Relaxed crystal structures

Ba3La4O9 (R3), relaxed in HSE06:
{"group": "R3", "cell": {"a": 6.347, "c": 27.029}, "sites": [["Ba", "3a", 0, 0, 0], ["Ba", "3a", 0, 0, 0.172], ["Ba", "3a", 0, 0, 0.573], ["La", "3a", 0, 0, 0.3049], ["La", "3a", 0, 0, 0.4323], ["La", "3a", 0, 0, 0.7397], ["La", "3a", 0, 0, 0.8688], ["O", "9b", 0.0193, 0.6159, 0.0332], ["O", "9b", 0.0715, 0.3371, 0.9199], ["O", "9b", 0.0769, 0.7337, 0.4786]]}

La2Sn2O7 (Fd-3m), relaxed in HSEsol:
{"group": "Fd-3m", "origin": 2, "cell": {"a": 10.623}, "sites": [["La", "16c", 0, 0, 0], ["Sn", "16d", 0.5, 0.5, 0.5], ["O", "8a", 0.125, 0.125, 0.125], ["O", "48f", 0.4199, 0.125, 0.125]]}

La3WO7 (Cmcm), relaxed in HSE06:
{"group": "Cmcm", "cell": {"a": 11.12, "b": 7.538, "c": 7.738}, "sites": [["La", "4a", 0, 0, 0], ["La", "8g", 0.2246, 0.3022, 0.25], ["W", "4b", 0, 0.5, 0], ["O", "4c", 0, 0.4426, 0.25], ["O", "8g", 0.1303, 0.025, 0.25], ["O", "16h", 0.1236, 0.3162, 0.5324]]}

La3WO7 (Pnma), relaxed in HSE06:
{"group": "Pnma", "cell": {"a": 7.721, "b": 11.078, "c": 7.682}, "sites": [["La", "4c", 0.0082, 0.25, 0.2175], ["La", "8d", 0.2494, 0.0256, 0.5499], ["W", "4c", 0.4977, 0.25, 0.7498], ["O", "4c", 0.2459, 0.25, 0.6847], ["O", "8d", 0.0317, 0.1296, 0.9448], ["O", "8d", 0.0381, 0.6205, 0.4113], ["O", "8d", 0.2467, 0.6181, 0.7739]]}

La2TiO5 (Pnma), relaxed in HSE06:
{"group": "Pnma", "cell": {"a": 10.993, "b": 3.91, "c": 11.455}, "sites": [["La", "4c", 0.0978, 0.25, 0.217], ["La", "4c", 0.1368, 0.25, 0.5592], ["Ti", "4c", 0.1917, 0.25, 0.8727], ["O", "4c", 0.0367, 0.25, 0.8324], ["O", "4c", 0.2259, 0.25, 0.0329], ["O", "4c", 0.2621, 0.25, 0.3762], ["O", "4c", 0.2787, 0.25, 0.7306], ["O", "4c", 0.4916, 0.25, 0.1021]]}

La2Ti2O7 (Fd-3m), relaxed in HSE06:
{"group": "Fd-3m", "origin": 2, "cell": {"a": 10.392}, "sites": [["La", "16c", 0, 0, 0], ["Ti", "16d", 0.5, 0.5, 0.5], ["O", "8a", 0.125, 0.125, 0.125], ["O", "48f", 0.428, 0.125, 0.125]]}
